Relaxed structures from a DFT study of gaseous ZnCl(NEt2); name: chloro(diethylamido)zinc

They can include metastable forms and fragments. An ion may have rearranged or come apart. Learned potentials proposed many of the starting structures.

The neutral form of ZnCl(NEt2) (4 C, 1 Cl, 10 H, 1 N and 1 Zn atoms, singlet), relaxed in ωB97X-D3(BJ):
17
pbc="F F F"
Zn -0.251 -1.051 1.392
Cl -0.546 -2.298 3.052
C 1.376 1.435 1.431
C 0.815 1.225 0.032
N 0.005 0.028 -0.037
C -0.572 -0.25 -1.334
C -1.407 -1.522 -1.308
H 0.561 1.541 2.17
H 2.013 0.585 1.732
H 1.993 2.344 1.491
H 1.654 1.169 -0.693
H 0.218 2.115 -0.259
H -1.208 0.597 -1.665
H 0.225 -0.351 -2.1
H -1.849 -1.74 -2.292
H -2.238 -1.434 -0.586
H -0.789 -2.393 -1.025

The cation of ZnCl(NEt2) (4 C, 1 Cl, 10 H, 1 N and 1 Zn atoms, charge +1, doublet), relaxed in ωB97X-D3(BJ):
17
pbc="F F F"
Zn 0.073 -0.901 -1.562
Cl 0.149 -1.923 -3.341
C -2.385 -0.534 0.085
C -1.25 0.159 0.821
N -0.004 0.055 0.097
C 1.183 0.679 0.635
C 2.393 0.438 -0.252
H -2.184 -1.612 -0.039
H -3.324 -0.449 0.65
H -2.563 -0.074 -0.902
H -1.454 1.235 0.988
H -1.085 -0.269 1.83
H 1.332 0.29 1.661
H 0.965 1.758 0.758
H 2.622 -0.639 -0.337
H 3.286 0.921 0.168
H 2.245 0.865 -1.26

The anion of ZnCl(NEt2) (4 C, 1 Cl, 10 H, 1 N and 1 Zn atoms, charge -1, doublet), relaxed in ωB97X-D3(BJ):
17
pbc="F F F"
Zn 0.181 -0.956 2.089
Cl 1.516 0.263 3.527
C -1.924 -1.567 -0.364
C -0.876 -0.506 -0.69
N -0.262 0.043 0.491
C 0.501 1.242 0.229
C 1.829 1.028 -0.516
H -1.467 -2.414 0.173
H -2.704 -1.146 0.292
H -2.402 -1.953 -1.283
H -1.371 0.311 -1.269
H -0.147 -0.957 -1.406
H -0.116 1.965 -0.359
H 0.727 1.733 1.19
H 1.673 0.549 -1.498
H 2.354 1.986 -0.687
H 2.489 0.378 0.082
